Relaxed structures from a DFT study of (CH3)3CNH2 adsorbed on Rh(111)

They can include metastable forms and reference structures, such as a clean host or a free molecule. Learned potentials proposed many of the starting structures, and made any amorphous part.

A slab (C4H11NRh64), relaxed in rev-vdW-DF2 with the first 32 atoms held:
80
Lattice="10.7803 0 0 -5.3901 9.336 0 0 0 25" pbc="T T F"
Rh 0 1.556 6
Rh 2.695 1.556 6
Rh 5.39 1.556 6
Rh 8.085 1.556 6
Rh -1.347 3.89 6
Rh 1.347 3.89 6
Rh 4.043 3.89 6
Rh 6.738 3.89 6
Rh -2.695 6.224 6
Rh 0 6.224 6
Rh 2.695 6.224 6
Rh 5.39 6.224 6
Rh -4.043 8.558 6
Rh -1.348 8.558 6
Rh 1.348 8.558 6
Rh 4.043 8.558 6
Rh 1.347 0.778 8.2
Rh 4.043 0.778 8.2
Rh 6.738 0.778 8.2
Rh 9.433 0.778 8.2
Rh 0 3.112 8.2
Rh 2.695 3.112 8.2
Rh 5.39 3.112 8.2
Rh 8.085 3.112 8.2
Rh -1.347 5.446 8.2
Rh 1.347 5.446 8.2
Rh 4.043 5.446 8.2
Rh 6.738 5.446 8.2
Rh -2.695 7.78 8.2
Rh 0 7.78 8.2
Rh 2.695 7.78 8.2
Rh 5.39 7.78 8.2
Rh 2.696 0.002 10.367
Rh 10.772 0.005 10.361
Rh 1.343 2.337 10.365
Rh 4.042 2.332 10.367
Rh 6.734 2.333 10.362
Rh 9.426 2.334 10.364
Rh -0.003 4.674 10.364
Rh 2.687 4.672 10.361
Rh 5.384 4.671 10.365
Rh 8.08 4.671 10.365
Rh -1.349 7.006 10.362
Rh 1.343 7.017 10.388
Rh 4.034 7.007 10.361
Rh 6.732 7.005 10.365
Rh 0.005 9.333 10.389
Rh 2.679 9.332 10.388
Rh -0.006 1.561 12.533
Rh 2.679 1.565 12.532
Rh 5.375 1.58 12.529
Rh 8.086 1.575 12.524
Rh -1.355 3.894 12.536
Rh 1.34 3.893 12.533
Rh 4.032 3.898 12.531
Rh 6.731 3.9 12.529
Rh -2.707 6.224 12.529
Rh -0.016 6.213 12.524
Rh 2.7 6.212 12.522
Rh 5.382 6.229 12.534
Rh -4.055 8.563 12.531
Rh -1.376 8.559 12.529
Rh 4.055 8.56 12.523
Rh 1.333 8.566 12.668
N 1.549 8.428 14.816
H 5.447 1.429 14.87
H 1.656 7.411 14.938
H -1.222 8.615 14.857
H 2.49 8.824 14.946
C 5.955 1.129 15.809
H 6.95 1.601 15.818
H -0.654 7.2 15.787
C -0.718 8.3 15.793
C 0.657 8.947 15.915
H 5.365 1.533 16.645
H -1.359 8.61 16.631
C 1.312 8.548 17.247
H 1.404 7.454 17.328
H 2.317 8.99 17.339
H 0.706 8.903 18.092

A slab (C4H11NRh64), relaxed in rev-vdW-DF2 with the first 32 atoms held:
80
Lattice="10.7803 0 0 -5.3901 9.336 0 0 0 25" pbc="T T F"
Rh 0 1.556 6
Rh 2.695 1.556 6
Rh 5.39 1.556 6
Rh 8.085 1.556 6
Rh -1.347 3.89 6
Rh 1.347 3.89 6
Rh 4.043 3.89 6
Rh 6.738 3.89 6
Rh -2.695 6.224 6
Rh 0 6.224 6
Rh 2.695 6.224 6
Rh 5.39 6.224 6
Rh -4.043 8.558 6
Rh -1.348 8.558 6
Rh 1.348 8.558 6
Rh 4.043 8.558 6
Rh 1.347 0.778 8.2
Rh 4.043 0.778 8.2
Rh 6.738 0.778 8.2
Rh 9.433 0.778 8.2
Rh 0 3.112 8.2
Rh 2.695 3.112 8.2
Rh 5.39 3.112 8.2
Rh 8.085 3.112 8.2
Rh -1.347 5.446 8.2
Rh 1.347 5.446 8.2
Rh 4.043 5.446 8.2
Rh 6.738 5.446 8.2
Rh -2.695 7.78 8.2
Rh 0 7.78 8.2
Rh 2.695 7.78 8.2
Rh 5.39 7.78 8.2
Rh 2.69 0.003 10.365
Rh 8.082 0 10.362
Rh 10.773 0 10.365
Rh 1.344 2.34 10.364
Rh 4.035 2.339 10.361
Rh 6.732 2.337 10.365
Rh 9.428 2.337 10.365
Rh -0.002 4.672 10.362
Rh 2.69 4.684 10.388
Rh 5.381 4.673 10.361
Rh 8.08 4.671 10.365
Rh -1.346 7.004 10.367
Rh 1.353 6.999 10.389
Rh 4.026 6.998 10.389
Rh 6.73 7.007 10.361
Rh -0.001 9.334 10.366
Rh -0.008 1.561 12.536
Rh 2.687 1.559 12.533
Rh 5.379 1.564 12.531
Rh 8.079 1.566 12.529
Rh -1.359 3.891 12.529
Rh 1.331 3.879 12.524
Rh 4.047 3.879 12.523
Rh 6.73 3.895 12.534
Rh -2.707 6.23 12.53
Rh -0.028 6.226 12.53
Rh 5.402 6.226 12.523
Rh -4.049 8.563 12.533
Rh -1.363 8.568 12.532
Rh 1.332 8.582 12.528
Rh 4.044 8.577 12.524
Rh 2.681 6.233 12.668
N 2.891 6.09 14.817
H 2.965 5.069 14.939
H 0.131 6.363 14.857
H 3.846 6.455 14.946
H 1.472 8.475 14.869
H 0.651 4.935 15.798
C 0.623 6.036 15.796
C 1.974 8.159 15.806
H 2.984 8.6 15.81
C 2.018 6.64 15.915
H -0.01 6.373 16.63
H 1.402 8.584 16.644
C 2.661 6.223 17.247
H 2.718 5.127 17.331
H 3.678 6.634 17.339
H 2.066 6.598 18.092
